Relaxed structures: Cs2MgBr4

In Cs2MgBr4, a fraction x of the Br atoms was replaced by I. Every composition used one cell of 7 atoms with 4 of these sites, and the atoms and the lattice relaxed.

Cs2MgBr4 (I4/mmm), relaxed in r2SCAN+D3(BJ)-ATM (our DFT code):
{"group": "I4/mmm", "cell": {"a": 5.37, "c": 17.642}, "sites": [["Br", "4c", 0, 0.5, 0], ["Br", "4e", 0, 0, 0.1516], ["Cs", "4e", 0, 0, 0.3566], ["Mg", "2a", 0, 0, 0]]}

Cs2MgBr4 (I4/mmm), relaxed in vdW-DF-C09 (SIESTA):
{"group": "I4/mmm", "cell": {"a": 5.343, "c": 17.468}, "sites": [["Br", "4c", 0, 0.5, 0], ["Br", "4e", 0, 0, 0.154], ["Cs", "4e", 0, 0, 0.3576], ["Mg", "2a", 0, 0, 0]]}

Cs2MgIBr3 (Immm), relaxed in PBEsol (our DFT code):
{"group": "Immm", "cell": {"a": 5.392, "b": 5.72, "c": 17.553}, "sites": [["Br", "2b", 0, 0.5, 0.5], ["Br", "4i", 0, 0, 0.1513], ["Cs", "4i", 0, 0, 0.354], ["I", "2d", 0, 0.5, 0], ["Mg", "2a", 0, 0, 0]]}

Cs2MgIBr3 (Immm), relaxed in vdW-DF-C09 (SIESTA):
{"group": "Immm", "cell": {"a": 5.372, "b": 5.701, "c": 17.635}, "sites": [["Br", "2b", 0, 0.5, 0.5], ["Br", "4i", 0, 0, 0.1531], ["Cs", "4i", 0, 0, 0.3535], ["I", "2d", 0, 0.5, 0], ["Mg", "2a", 0, 0, 0]]}

Cs2MgI2Br2 (I4/mmm), relaxed in PBEsol (our DFT code):
{"group": "I4/mmm", "cell": {"a": 5.435, "c": 18.457}, "sites": [["Br", "4c", 0, 0.5, 0], ["Cs", "4e", 0, 0, 0.365], ["I", "4e", 0, 0, 0.1564], ["Mg", "2a", 0, 0, 0]]}

Cs2MgI2Br2 (I4/mmm), relaxed in r2SCAN+D3(BJ)-ATM (our DFT code):
{"group": "I4/mmm", "cell": {"a": 5.467, "c": 18.627}, "sites": [["Br", "4c", 0, 0.5, 0], ["Cs", "4e", 0, 0, 0.3642], ["I", "4e", 0, 0, 0.1566], ["Mg", "2a", 0, 0, 0]]}

Cs2MgI2Br2 (I4/mmm), relaxed in vdW-DF-C09 (SIESTA):
{"group": "I4/mmm", "cell": {"a": 5.433, "c": 18.398}, "sites": [["Br", "4c", 0, 0.5, 0], ["Cs", "4e", 0, 0, 0.3657], ["I", "4e", 0, 0, 0.1592], ["Mg", "2a", 0, 0, 0]]}

Cs2MgI3Br (Immm), relaxed in PBEsol (our DFT code):
{"group": "Immm", "cell": {"a": 5.403, "b": 5.782, "c": 18.704}, "sites": [["Br", "2b", 0, 0.5, 0.5], ["Cs", "4i", 0, 0, 0.3597], ["I", "2d", 0, 0.5, 0], ["I", "4i", 0, 0, 0.1553], ["Mg", "2a", 0, 0, 0]]}

Cs2MgI3Br (Immm), relaxed in vdW-DF-C09 (SIESTA):
{"group": "Immm", "cell": {"a": 5.412, "b": 5.769, "c": 18.68}, "sites": [["Br", "2b", 0, 0.5, 0.5], ["Cs", "4i", 0, 0, 0.3603], ["I", "2d", 0, 0.5, 0], ["I", "4i", 0, 0, 0.1579], ["Mg", "2a", 0, 0, 0]]}

Cs2MgI4 (I4/mmm), relaxed in r2SCAN+D3(BJ)-ATM (our DFT code):
{"group": "I4/mmm", "cell": {"a": 5.826, "c": 18.827}, "sites": [["Cs", "4e", 0, 0, 0.3588], ["I", "4c", 0, 0.5, 0], ["I", "4e", 0, 0, 0.1557], ["Mg", "2a", 0, 0, 0]]}

Cs2MgI4 (I4/mmm), relaxed in vdW-DF-C09 (SIESTA):
{"group": "I4/mmm", "cell": {"a": 5.785, "c": 18.614}, "sites": [["Cs", "4e", 0, 0, 0.3603], ["I", "4c", 0, 0.5, 0], ["I", "4e", 0, 0, 0.158], ["Mg", "2a", 0, 0, 0]]}
